Relaxed structures from a DFT study of these cases:
- an O vacancy with added F near the interface of amorphous HfO2 on amorphous InGaZnO4
- an O vacancy near the interface of amorphous HfO2 on amorphous InGaZnO4

They can include metastable forms and reference structures, such as a clean host or a free molecule. Learned potentials proposed many of the starting structures, and made any amorphous part.

A periodic cell (Ga20Hf40In20O159Zn20, charge +1, net moment 1 μB), relaxed in r2SCAN:
259
Lattice="11 0 0 0 11 0 0 0 26.3517" pbc="T T T"
O 7.87 1.06 0.039
O 6.04 8.404 0.124
In 1.704 9.314 0.259
O 5.16 0.084 0.464
O 4.338 5.711 0.458
Ga 0.824 4.341 0.723
O 3.425 8.271 0.685
In 9.523 2.155 0.919
O 10.325 5.591 0.86
Zn 5.212 2.026 1.01
O 0.201 7.959 1.125
O 7.614 9.808 1.528
Zn 6.965 7.517 1.626
O 7.16 5.447 1.717
In 4.834 9.581 1.844
In 1.859 1.05 1.927
In 9.678 9.584 1.89
O 0.725 10.3 1.86
O 0.711 2.84 1.976
O 1.805 5.37 1.993
Zn 7.252 0.617 2.081
O 3.634 2.164 2.2
In 3.622 6.61 2.245
O 6.626 2.446 2.313
Ga 8.977 5.536 2.253
O 8.783 7.492 2.304
Ga 0.648 6.793 2.494
O 9.255 0.856 2.654
O 9.218 3.682 2.655
O 5.346 7.768 2.805
O 3.187 10.452 2.838
Zn 2.953 3.783 2.925
Zn 6.194 4.22 2.972
O 1.977 7.847 3.152
O 5.84 10.888 3.421
O 4.483 4.917 3.474
O 10.443 5.956 3.642
Ga 1.598 9.637 3.611
Zn 4.206 0.94 3.721
Zn 8.144 2.464 3.843
In 0.107 3.878 3.791
O 10.341 9.331 3.957
O 1.228 0.634 4.104
O 7.667 6.061 4.544
In 9.127 7.649 4.548
In 10.197 0.426 4.638
O 1.996 4.032 4.604
In 5.79 7.252 4.784
O 6.742 3.382 4.916
Ga 6.85 10.451 4.877
O 3.663 6.865 4.993
O 7.304 8.72 4.992
O 8.168 0.777 5.226
O 10.252 2.667 5.212
O 3.731 1.764 5.386
O 2.066 9.468 5.473
In 3.646 4.854 5.576
Ga 7.275 4.854 5.889
Zn 5.435 2.215 6.001
In 2.026 0.67 6.119
Ga 3.006 8.055 6.184
O 5.65 5.651 6.332
O 5.991 0.156 6.361
O 9.974 7.577 6.484
O 0 10.836 6.544
O 4.778 8.529 6.71
Zn 0.4 8.896 6.788
Ga 10.695 3.121 6.949
Ga 7.779 1.084 7.127
O 8.399 4.933 7.345
O 0.149 4.837 7.411
O 6.511 2.421 7.549
O 1.848 7.535 7.506
Ga 4.905 10.192 7.486
O 3.289 4.559 7.618
Ga 9.806 6.139 7.574
O 1.048 1.99 7.667
Zn 5.641 7.044 7.714
O 3.18 10.804 7.749
O 9.267 2.233 7.762
O 8.549 10.614 7.953
Zn 1.773 5.696 8.154
In 10.396 0.509 8.524
O 7.302 7.369 8.631
In 7.791 3.543 8.925
O 0.642 9.676 8.904
Zn 2.156 2.377 9.141
O 5.771 10.416 9.07
Ga 4.314 4.606 9.214
In 7.648 9.3 9.224
O 4.583 6.584 9.258
O 10.348 6.678 9.327
Ga 2.437 10.092 9.301
Zn 5.569 1.462 9.424
O 4.029 2.709 9.558
O 7.434 1.666 9.772
O 6.142 4.585 9.765
Ga 10.984 8.335 10.011
O 3.691 9.007 10.086
O 2.571 5.486 10.183
O 2.199 0.549 10.382
O 9.215 3.981 10.408
In 6.451 6.603 10.459
O 9.362 9.023 10.537
O 10.139 1.075 10.575
Ga 3.289 7.221 10.558
Ga 9.699 5.709 10.792
O 1.529 2.987 10.922
O 1.457 7.939 11.066
O 6.632 8.791 11.096
Ga 5.071 9.894 11.089
O 5.253 0.724 11.333
In 8.07 1.01 11.498
Zn 0.703 0.304 11.593
In 3.545 1.87 11.602
O 8.202 6.337 11.637
In 10.558 2.98 11.675
Ga 2.005 4.61 11.78
O 0.117 5.175 11.852
O 4.761 6.747 11.953
O 3.755 3.914 12.171
In 8.574 8.451 12.395
O 0.185 9.816 12.632
Ga 4.904 5.124 12.826
O 4.4 9.446 12.781
Ga 1.037 8.206 12.933
O 8.124 10.646 13.006
O 7.516 2.306 13.075
O 10.822 1.525 13.151
Zn 7.781 4.233 13.227
O 2.688 0.996 13.306
O 2.052 6.533 13.316
O 10.373 7.357 13.325
Zn 5.574 8.148 13.468
O 1.373 3.858 13.557
O 9.605 4.272 13.934
O 7.374 7.872 13.937
Zn 10.101 10.745 13.873
Hf 0.175 5.577 14.012
Zn 3.329 10.28 14.073
Hf 1.411 2.061 14.424
O 1.916 8.73 14.629
Hf 7.318 0.93 14.663
O 4.356 5.401 14.652
O 5.543 2.231 15.207
O 7.374 4.956 15.178
Hf 2.988 7.013 15.159
Zn 8.343 6.97 15.257
O 4.748 8.069 15.324
O 8.882 10.808 15.419
O 0.607 0.222 15.503
Hf 5.618 4.168 15.584
O 1.519 5.662 15.743
O 8.361 2.266 15.762
O 9.993 6.056 15.794
O 5.99 10.776 15.753
O 2.819 2.512 15.902
O 0.063 2.706 15.931
O 3.279 10.611 15.994
Hf 9.237 4.1 16.093
Hf 4.432 1.146 16.598
Hf 9.959 1.051 16.567
Hf 1.388 9.684 16.622
O 7.625 8.017 16.801
Hf 5.842 8.962 16.756
O 2.425 7.778 17.071
O 10.791 8.262 17.082
Hf 0.579 6.42 17.416
Hf 1.688 3.291 17.482
O 5.405 4.364 17.474
O 10.828 4.368 17.546
O 8.222 4.71 17.741
O 10.384 10.594 17.905
O 5.18 7.384 17.972
O 5.785 1.462 18.067
Hf 9.068 8.8 18.18
O 9.298 2.051 18.255
O 3.395 2.245 18.302
O 2.206 10.27 18.308
Hf 6.697 6.052 18.426
O 5.029 9.92 18.437
O 2.044 5.128 18.507
O 7.884 10.383 18.566
O 0.938 1.971 18.692
Hf 3.504 8.489 19.021
Hf 5.122 3.155 19.243
O 8.048 7.279 19.23
Hf 9.77 3.868 19.256
O 10.526 6.1 19.265
Hf 9.6 0.536 19.645
O 1.607 7.758 19.63
Hf 2.474 0.822 19.714
Hf 6.263 0.23 19.764
O 5.726 5.239 19.869
O 9.956 8.81 20
O 6.781 2.493 20.193
O 4.495 1.248 20.387
O 8.448 4.846 20.368
Hf 1.356 5.777 20.361
O 0.414 0.165 20.606
O 2.934 9.907 20.592
O 0.345 4.069 20.683
O 4.193 7.575 20.656
O 9.592 2.312 20.754
O 4.041 3.787 20.837
O 8.075 0.171 20.926
Hf 9.235 6.709 20.904
Hf 0.732 9.116 21.055
O 2.19 1.974 21.408
O 5.944 9.896 21.416
Hf 4.602 5.686 21.683
O 0.139 7.006 21.73
Hf 7.549 3.555 21.757
Hf 0.307 2.281 21.894
O 7.892 7.808 21.884
O 2.487 5.905 21.994
O 6.465 5.168 22.345
Hf 4.137 9.202 22.267
Hf 4.077 2.309 22.358
Hf 7.866 9.768 22.408
O 2.044 8.674 22.59
O 10.051 9.53 22.56
O 3.991 0.197 22.839
O 8.919 5.527 22.759
O 6.134 2.435 22.858
O 5.044 7.362 23.083
O 8.701 2.858 23.278
O 4.103 4.273 23.252
O 0.533 0.832 23.438
O 0.392 3.423 23.517
Hf 1.497 6.953 23.474
Hf 7.212 6.7 23.561
O 8.479 0.081 24.005
O 7.183 8.756 24.108
O 3.213 2.085 24.301
Hf 9.639 4.433 24.366
Hf 10.362 10.406 24.382
O 3.932 9.247 24.504
O 6.083 0.317 24.563
Hf 7.266 2.007 24.59
O 0.058 6.02 24.59
O 2.925 6.341 24.709
Hf 4.087 0.221 24.885
O 5.87 5.858 24.921
O 0.59 8.618 24.89
Hf 1.159 2.047 25.004
Hf 3.951 4.356 25.222
O 8.496 6.334 25.175
Hf 4.559 7.421 25.354
O 8.166 3.638 25.596
O 5.518 3.067 25.734
Hf 7.24 10.029 25.79
O 10.768 0.779 25.918
O 10.692 3.324 25.915
Hf 10.13 7.279 25.876
O 9.262 9.233 25.893
O 2.207 3.684 26.009
O 2.35 0.376 26.118
Zn 6.777 4.809 26.297

A periodic cell (Ga20Hf40In20O159Zn20, charge +2), relaxed in r2SCAN:
259
Lattice="11 0 0 0 11 0 0 0 26.3517" pbc="T T T"
O 7.882 1.024 0.026
O 6.078 8.383 0.09
In 1.749 9.322 0.226
O 5.215 0.06 0.446
O 4.404 5.688 0.44
Ga 0.878 4.365 0.72
O 3.455 8.258 0.676
O 10.37 5.595 0.836
In 9.483 2.187 0.878
Zn 5.275 2.002 0.992
O 0.243 7.962 1.13
O 7.634 9.774 1.534
Zn 7.011 7.503 1.586
O 7.195 5.428 1.715
In 4.881 9.559 1.823
O 0.776 10.295 1.845
In 1.904 1.057 1.899
In 9.716 9.581 1.863
O 0.855 2.894 2.01
O 1.858 5.407 1.982
Zn 7.295 0.573 2.11
O 3.701 2.158 2.179
Ga 9.024 5.516 2.201
In 3.675 6.591 2.208
O 6.691 2.406 2.314
O 8.815 7.46 2.293
Ga 0.696 6.811 2.507
O 9.295 0.851 2.629
O 9.272 3.669 2.613
O 5.392 7.74 2.773
O 3.244 10.472 2.783
Zn 2.949 3.772 2.865
Zn 6.235 4.168 2.921
O 2.037 7.838 3.185
O 5.87 10.846 3.433
O 4.539 4.855 3.453
O 10.484 5.941 3.628
Ga 1.69 9.645 3.555
Zn 4.267 0.954 3.688
Zn 8.236 2.445 3.845
In 0.138 3.869 3.783
O 10.359 9.279 3.927
O 1.264 0.623 4.074
O 7.689 5.969 4.545
In 9.158 7.591 4.523
In 10.236 0.358 4.579
O 2.03 4.01 4.592
In 5.864 7.131 4.72
Ga 6.85 10.343 4.88
O 6.814 3.263 4.974
O 3.789 6.803 4.962
O 7.319 8.618 5
O 10.181 2.628 5.13
O 8.201 0.642 5.21
O 3.805 1.757 5.384
O 2.259 9.515 5.394
In 3.713 4.769 5.517
Ga 7.305 4.773 5.893
Zn 5.534 2.1 6.003
In 2.115 0.591 6.055
Ga 3.101 8.046 6.073
O 6.018 0.041 6.393
O 5.668 5.52 6.398
O 9.956 7.485 6.481
O 0.053 10.689 6.459
Zn 0.432 8.767 6.729
O 4.789 8.482 6.812
Ga 10.673 3.035 6.866
Ga 7.838 0.933 7.068
O 1.851 7.427 7.232
O 0.181 4.737 7.335
O 8.434 4.843 7.337
O 1.093 1.927 7.451
O 6.562 2.226 7.643
O 3.297 4.367 7.605
Ga 9.846 6.034 7.557
Ga 4.925 10.138 7.581
O 9.297 2.102 7.726
Zn 5.687 6.995 7.725
O 3.226 10.844 7.84
Zn 1.808 5.679 7.983
O 8.558 10.51 7.972
In 10.494 0.335 8.38
Zn 2.403 2.712 8.536
O 7.239 7.362 8.769
O 0.751 9.458 8.787
In 7.88 3.413 8.893
Ga 4.591 4.475 9.05
O 4.552 6.372 9.212
O 5.811 10.422 9.179
O 10.359 6.563 9.33
Ga 2.453 10.048 9.347
Zn 5.679 1.409 9.359
In 7.702 9.293 9.358
O 4.11 2.662 9.462
O 6.303 4.54 9.751
O 2.123 5.896 9.944
Ga 0.07 8.195 9.957
O 3.791 8.948 10.034
O 7.415 1.84 10.207
O 9.363 3.929 10.226
O 10.298 0.744 10.346
O 1.458 2.915 10.389
Ga 3.33 7.214 10.489
O 9.442 8.845 10.495
In 6.4 6.559 10.555
O 2.12 0.193 10.695
Ga 9.771 5.591 10.81
Ga 1.788 4.565 11.139
Ga 5.129 9.891 11.129
O 1.423 8.197 11.233
O 6.693 8.768 11.207
In 10.501 2.574 11.251
O 5.047 0.829 11.368
In 3.184 1.851 11.427
Zn 0.463 10.872 11.622
O 8.236 6.179 11.715
O 3.457 4.042 11.814
O 4.626 6.692 11.843
O 0.145 4.942 11.867
In 6.634 2.111 12.02
In 8.848 8.292 12.384
Ga 3.813 5.428 12.924
O 4.555 9.495 12.855
O 10.585 9.685 12.882
O 10.792 1.473 13.004
Ga 0.921 8.254 13.037
O 7.601 0.72 13.219
O 10.497 7.09 13.24
O 2.688 1.049 13.321
O 6.44 3.723 13.276
Zn 7.986 4.914 13.266
O 2.255 6.45 13.362
Zn 9.542 0.113 13.705
O 1.449 3.722 13.697
Zn 5.818 8.454 13.764
O 9.631 4.29 14.029
Hf 0.361 5.375 14.05
O 7.646 8.092 13.985
Zn 3.387 10.365 14.03
Hf 1.306 1.944 14.459
O 1.885 8.706 14.579
O 4.353 5.404 14.678
Hf 7.049 0.953 15.091
O 5.346 2.179 15.339
Hf 5.769 4.17 15.347
O 7.474 5.225 15.3
Hf 3.074 7.112 15.283
Zn 8.489 7.056 15.351
O 4.852 8.058 15.429
O 8.693 10.83 15.505
O 0.423 0.213 15.592
O 1.632 5.678 15.799
O 10.134 6.081 15.829
O 5.746 10.671 15.849
O 8.216 2.396 15.855
O 10.928 2.701 15.946
O 3.11 10.601 15.927
O 2.639 2.354 16.006
Hf 9.261 4.167 16.135
Hf 9.824 1.079 16.611
Hf 1.337 9.712 16.607
Hf 4.233 1.094 16.727
O 7.588 7.78 16.905
O 2.4 7.847 17.101
O 10.732 8.298 17.143
Hf 5.919 9.023 17.058
O 5.55 4.363 17.321
Hf 0.583 6.447 17.422
Hf 1.651 3.281 17.544
O 10.867 4.392 17.566
O 8.311 4.743 17.839
O 5.799 1.485 18.032
O 10.023 10.627 18.013
O 5.116 7.478 18.098
O 9.28 2.121 18.318
Hf 6.727 6.058 18.286
Hf 8.987 8.74 18.273
O 7.325 9.964 18.336
O 2.011 10.38 18.308
O 3.38 2.279 18.368
O 4.718 10.098 18.427
O 2.074 5.135 18.534
O 0.865 1.987 18.793
Hf 3.453 8.513 19.067
Hf 5.19 3.222 19.169
Hf 9.794 3.931 19.286
O 10.549 6.104 19.289
O 8.032 7.206 19.306
O 1.594 7.777 19.646
Hf 6.226 0.257 19.716
Hf 9.791 0.688 19.733
Hf 2.484 0.823 19.785
O 5.758 5.261 19.775
O 9.959 8.751 20.04
O 6.794 2.491 20.186
O 4.508 1.245 20.4
Hf 1.393 5.797 20.367
O 8.513 4.848 20.462
O 2.914 9.918 20.606
O 8.148 0.048 20.651
O 0.498 0.184 20.691
O 0.387 4.108 20.721
O 4.201 7.615 20.694
O 4.127 3.802 20.807
O 9.601 2.386 20.872
Hf 9.258 6.718 20.947
Hf 0.729 9.107 21.105
O 2.228 2.038 21.436
O 5.976 9.954 21.429
Hf 4.659 5.694 21.636
Hf 7.573 3.546 21.756
O 0.18 7.013 21.766
O 7.904 7.842 21.887
Hf 0.364 2.393 21.962
O 2.539 5.908 21.991
Hf 4.129 2.329 22.336
O 6.515 5.197 22.307
Hf 4.161 9.204 22.283
Hf 7.885 9.793 22.361
O 10.091 9.564 22.549
O 2.081 8.67 22.61
O 3.993 0.207 22.838
O 8.961 5.614 22.837
O 6.175 2.422 22.858
O 5.09 7.388 23.098
O 4.16 4.285 23.218
O 8.706 2.941 23.337
O 0.56 0.891 23.463
Hf 1.536 6.939 23.472
O 0.44 3.502 23.573
Hf 7.25 6.724 23.568
O 8.513 0.141 23.934
O 7.26 8.792 24.086
O 3.273 2.124 24.306
Hf 9.662 4.474 24.432
Hf 10.375 10.452 24.379
O 6.115 0.316 24.541
O 3.959 9.255 24.513
Hf 7.286 2.018 24.604
O 0.092 6.052 24.616
O 2.963 6.316 24.709
Hf 4.124 0.238 24.868
O 5.905 5.837 24.892
O 0.609 8.652 24.887
Hf 1.206 2.059 25.04
Hf 3.997 4.336 25.188
O 8.509 6.343 25.237
Hf 4.587 7.405 25.331
O 5.578 3.051 25.718
O 8.234 3.606 25.703
Hf 7.249 10.029 25.782
O 10.793 0.794 25.937
O 10.748 3.325 25.945
Hf 10.161 7.312 25.881
O 9.289 9.272 25.894
O 2.26 3.697 26.017
O 2.385 0.401 26.107
Zn 6.808 4.823 26.285

A periodic cell (Ga20Hf40In20O159Zn20), relaxed in r2SCAN:
259
Lattice="11 0 0 0 11 0 0 0 26.3517" pbc="T T T"
O 7.844 1.042 0.034
O 6.045 8.399 0.116
In 1.709 9.315 0.248
O 5.149 0.085 0.454
O 4.35 5.719 0.453
Ga 0.862 4.348 0.727
O 3.431 8.274 0.682
In 9.481 2.196 0.887
O 10.358 5.607 0.898
Zn 5.226 2.028 1.001
O 0.208 7.975 1.119
O 7.613 9.801 1.53
Zn 6.989 7.552 1.637
O 7.179 5.468 1.733
In 4.834 9.589 1.838
In 1.87 1.062 1.925
In 9.69 9.611 1.879
O 0.739 10.313 1.85
O 0.759 2.87 1.995
O 1.833 5.388 1.989
Zn 7.261 0.619 2.078
O 3.654 2.17 2.196
In 3.637 6.618 2.248
O 6.647 2.461 2.296
Ga 8.992 5.552 2.283
O 8.807 7.509 2.312
Ga 0.654 6.796 2.481
O 9.265 0.869 2.624
O 9.233 3.692 2.662
O 5.359 7.784 2.802
O 3.195 10.463 2.839
Zn 2.965 3.784 2.932
Zn 6.196 4.229 2.961
O 1.978 7.858 3.146
O 5.849 10.903 3.412
O 4.492 4.926 3.472
Ga 1.601 9.647 3.605
Zn 4.215 0.95 3.723
O 10.461 5.968 3.654
Zn 8.148 2.481 3.84
In 0.124 3.89 3.798
O 10.357 9.359 3.947
O 1.241 0.658 4.095
O 7.689 6.081 4.545
In 9.148 7.674 4.549
In 10.212 0.451 4.628
O 2.012 4.05 4.609
In 5.809 7.271 4.782
O 6.751 3.401 4.914
Ga 6.861 10.472 4.869
O 3.681 6.888 4.977
O 7.321 8.742 4.974
O 8.181 0.8 5.21
O 10.27 2.682 5.219
O 3.746 1.781 5.383
O 2.081 9.491 5.46
In 3.649 4.884 5.588
Ga 7.289 4.872 5.891
Zn 5.444 2.235 6.017
In 2.037 0.692 6.117
Ga 3.022 8.079 6.169
O 6.003 0.18 6.346
O 5.661 5.671 6.323
O 9.99 7.6 6.476
O 0.016 10.855 6.529
O 4.793 8.56 6.69
Zn 0.423 8.911 6.797
Ga 10.711 3.142 6.959
Ga 7.799 1.104 7.121
O 8.417 4.949 7.341
O 0.168 4.858 7.408
O 1.861 7.546 7.476
Ga 4.917 10.221 7.48
O 6.537 2.434 7.554
O 3.29 4.591 7.625
Ga 9.824 6.159 7.565
O 1.068 2.014 7.673
Zn 5.641 7.07 7.704
O 3.189 10.818 7.737
O 9.284 2.246 7.763
O 8.565 10.636 7.94
Zn 1.78 5.731 8.199
In 10.423 0.518 8.511
O 7.303 7.412 8.597
In 7.8 3.547 8.936
O 0.666 9.689 8.882
O 5.777 10.457 9.058
Zn 2.165 2.417 9.164
Ga 4.319 4.634 9.224
O 4.586 6.608 9.244
In 7.646 9.334 9.221
O 10.397 6.711 9.302
Ga 2.453 10.124 9.303
Zn 5.584 1.48 9.488
O 4.049 2.746 9.565
O 6.158 4.615 9.745
O 7.45 1.68 9.827
Ga 10.986 8.376 10.015
O 3.693 9.022 10.083
O 2.578 5.519 10.212
O 2.196 0.593 10.361
O 9.253 4.003 10.368
In 6.459 6.637 10.438
O 10.212 1.1 10.55
O 9.373 9.099 10.519
Ga 3.325 7.233 10.59
Ga 9.723 5.734 10.757
O 1.591 3.067 10.955
O 1.453 7.959 11.072
O 6.619 8.828 11.075
Ga 5.056 9.915 11.11
O 5.183 0.739 11.347
In 8.214 0.974 11.498
O 8.254 6.469 11.512
Zn 0.757 0.311 11.632
In 3.525 1.947 11.63
In 10.616 3.01 11.637
Ga 2.054 4.718 11.897
O 0.078 5.181 11.879
O 4.795 6.693 11.945
O 3.773 3.96 12.251
In 8.555 8.468 12.383
O 0.195 9.819 12.635
Ga 5.168 5.014 12.796
O 4.375 9.409 12.773
Ga 1.017 8.185 12.929
O 8.165 10.589 12.993
O 10.774 1.536 13.131
O 7.588 2.212 13.075
Zn 7.554 4.188 13.155
O 2.622 0.973 13.277
O 2.011 6.459 13.273
O 10.355 7.369 13.363
Zn 5.527 8.056 13.434
O 1.265 3.845 13.582
O 7.341 7.843 13.906
Zn 10.093 10.727 13.88
O 9.364 4.393 13.991
Hf 0.057 5.557 14.034
Zn 3.309 10.262 14.05
Hf 1.362 2.042 14.427
O 1.907 8.69 14.602
Hf 7.311 0.944 14.664
O 4.326 5.417 14.655
Hf 2.971 6.949 15.124
O 5.548 2.243 15.193
Zn 8.277 6.946 15.249
O 4.705 8.065 15.3
O 8.863 10.823 15.425
O 0.58 0.202 15.496
Hf 5.574 4.207 15.577
O 7.29 5.142 15.625
O 1.466 5.649 15.727
O 5.957 10.769 15.732
O 8.324 2.28 15.802
O 2.792 2.505 15.879
O 0.03 2.693 15.93
O 9.957 6.061 15.87
O 3.256 10.614 15.97
Hf 9.147 4.125 16.165
Hf 9.938 1.049 16.583
Hf 4.426 1.15 16.556
Hf 1.386 9.651 16.596
Hf 5.807 8.95 16.714
O 7.609 8.068 16.78
O 2.418 7.745 17.055
O 10.791 8.25 17.092
Hf 0.563 6.399 17.415
Hf 1.668 3.269 17.469
O 5.293 4.303 17.482
O 10.81 4.337 17.563
O 8.242 4.578 17.931
O 5.16 7.347 17.935
O 10.367 10.567 17.9
O 5.764 1.422 18.05
Hf 9.051 8.77 18.165
O 9.287 1.996 18.293
O 3.374 2.204 18.282
Hf 6.679 5.993 18.337
O 2.197 10.225 18.29
O 5.023 9.875 18.433
O 2.04 5.096 18.498
O 7.883 10.357 18.59
O 0.925 1.941 18.681
Hf 3.51 8.441 18.988
Hf 5.103 3.113 19.217
O 8.06 7.19 19.175
Hf 9.78 3.817 19.288
O 10.54 6.063 19.291
O 1.61 7.724 19.62
Hf 6.253 0.195 19.749
Hf 9.595 0.479 19.654
Hf 2.467 0.781 19.686
O 5.793 5.198 19.848
O 9.942 8.779 20.001
O 6.768 2.435 20.169
O 4.48 1.22 20.372
Hf 1.364 5.737 20.356
O 8.552 4.79 20.515
O 0.428 0.12 20.598
O 4.2 7.53 20.633
O 2.935 9.865 20.575
O 0.393 4.017 20.701
O 9.606 2.248 20.783
O 4.048 3.779 20.822
O 8.057 0.153 20.936
Hf 9.235 6.705 20.907
Hf 0.75 9.074 21.028
O 2.197 1.936 21.386
O 5.928 9.874 21.408
Hf 7.494 3.497 21.728
Hf 4.62 5.669 21.665
O 0.15 6.988 21.728
O 7.847 7.801 21.847
Hf 0.322 2.244 21.885
O 2.499 5.892 21.994
Hf 4.135 9.18 22.248
Hf 4.059 2.284 22.34
O 6.483 5.145 22.345
Hf 7.864 9.752 22.402
O 2.041 8.656 22.585
O 10.028 9.51 22.562
O 3.983 0.171 22.827
O 6.099 2.385 22.85
O 8.954 5.652 22.853
O 5.049 7.348 23.075
O 4.109 4.258 23.244
O 8.634 2.908 23.292
O 0.547 0.81 23.442
O 0.355 3.397 23.516
Hf 1.497 6.936 23.468
Hf 7.226 6.696 23.557
O 8.476 0.075 24.004
O 7.208 8.734 24.111
O 3.196 2.06 24.274
Hf 9.645 4.425 24.368
Hf 10.358 10.4 24.373
O 3.925 9.233 24.501
O 6.079 0.289 24.551
Hf 7.22 2.01 24.605
O 0.064 6.013 24.615
O 2.932 6.333 24.704
Hf 4.081 0.208 24.869
O 5.869 5.834 24.909
O 0.587 8.615 24.886
Hf 1.157 2.043 25.007
Hf 3.986 4.356 25.215
O 8.465 6.309 25.264
Hf 4.561 7.415 25.35
O 5.53 3.027 25.694
O 8.207 3.597 25.661
Hf 7.244 10.021 25.785
O 10.745 0.799 25.909
O 10.723 3.349 25.929
Hf 10.129 7.272 25.891
O 9.267 9.234 25.901
O 2.239 3.676 26.003
O 2.343 0.377 26.109
Zn 6.893 4.903 26.276
